Relaxed structures from a DFT study of the aqueous cleavage of the Si-O bond of Si(OH)3-OSi(OH)3 (a cluster model of SiO2) by NH3; 3 further explicit waters

They can include metastable forms and fragments. Learned potentials proposed many of the starting structures.

The reactants' complex (15 H, 1 N, 10 O and 2 Si atoms, singlet), relaxed in B3LYP-D4 in a continuum of water:
28
pbc="F F F"
O 1.849 -2.082 -2.201
Si 1.084 -1.205 -1.028
O 2.105 -0.222 -0.328
O 0.339 -2.261 0.034
O -0.206 -0.463 -1.733
Si -1.4 0.625 -1.577
O -2.762 -0.046 -0.982
O -1.701 1.159 -3.096
O -0.947 1.833 -0.565
N 1.66 0.306 2.255
O -2.015 -1.488 1.214
O -1.093 0.992 2.142
O 1.654 2.345 -0.629
H 1.319 -2.717 -2.705
H 1.891 0.064 1.233
H 0.917 -2.804 0.591
H -2.648 -0.588 -0.161
H -2.379 1.84 -3.222
H 0.01 2.129 -0.619
H 0.651 0.579 2.31
H 2.244 1.085 2.575
H 1.831 -0.503 2.86
H -1.186 -1.896 0.862
H -2.538 -2.21 1.593
H -1.487 0.107 1.985
H -1.086 1.399 1.248
H 1.983 2.651 -1.488
H 1.908 1.37 -0.57

The products' complex (15 H, 1 N, 10 O and 2 Si atoms, singlet), relaxed in B3LYP-D4 in a continuum of water:
28
pbc="F F F"
O -1.437 2.818 -0.84
Si -1.166 1.587 -1.867
O -1.787 2.138 -3.282
O -1.917 0.188 -1.475
O 0.456 1.311 -1.907
Si 0.476 -1.17 1.237
O -0.986 -1.232 2.052
O -0.205 -1.573 -0.344
O 1.039 0.314 0.71
N 1.245 -0.677 2.982
O 1.509 -2.484 1.302
O 1.265 -1.141 -2.62
O -0.228 2.61 1.574
H 0.275 1.779 1.401
H -1.914 1.503 -4.001
H -1.351 -0.504 -1.04
H -1.755 -1.409 1.49
H -0.622 -2.446 -0.396
H 0.925 0.554 -0.232
H 0.834 0.183 3.356
H 1.099 -1.405 3.687
H 2.255 -0.521 2.922
H 0.776 0.474 -2.341
H 1.512 -3.04 0.509
H 0.763 -1.451 -1.826
H 0.83 -1.558 -3.379
H -0.866 2.377 2.266
H -1.025 2.775 0.063

An intermediate (15 H, 1 N, 10 O and 2 Si atoms, singlet), relaxed in B3LYP-D4 in a continuum of water:
28
pbc="F F F"
O -1.281 3.394 0.617
Si -0.933 1.832 0.25
O -1.637 1.497 -1.19
O -1.474 0.775 1.393
O 0.673 1.73 0.25
Si 1.902 0.509 0.345
O 2.961 1.48 1.203
O 0.962 -0.627 1.16
O 2.069 0.342 -1.315
N 3.336 -0.857 0.448
O -2.012 -1.168 -1.6
O 0.022 -2.607 -0.535
O -3.493 -0.856 0.697
H -2.208 3.672 0.582
H -1.755 0.543 -1.426
H -2.278 0.221 1.195
H 2.592 2.354 1.397
H 0.079 -0.293 1.426
H 1.481 0.923 -1.817
H 3.566 -1.094 1.417
H 3.072 -1.73 -0.016
H 4.202 -0.536 0.007
H -1.249 -1.727 -1.291
H -2.292 -1.533 -2.452
H 0.729 -2.825 -1.163
H 0.424 -1.952 0.084
H -4.339 -0.414 0.527
H -3.118 -1.051 -0.194
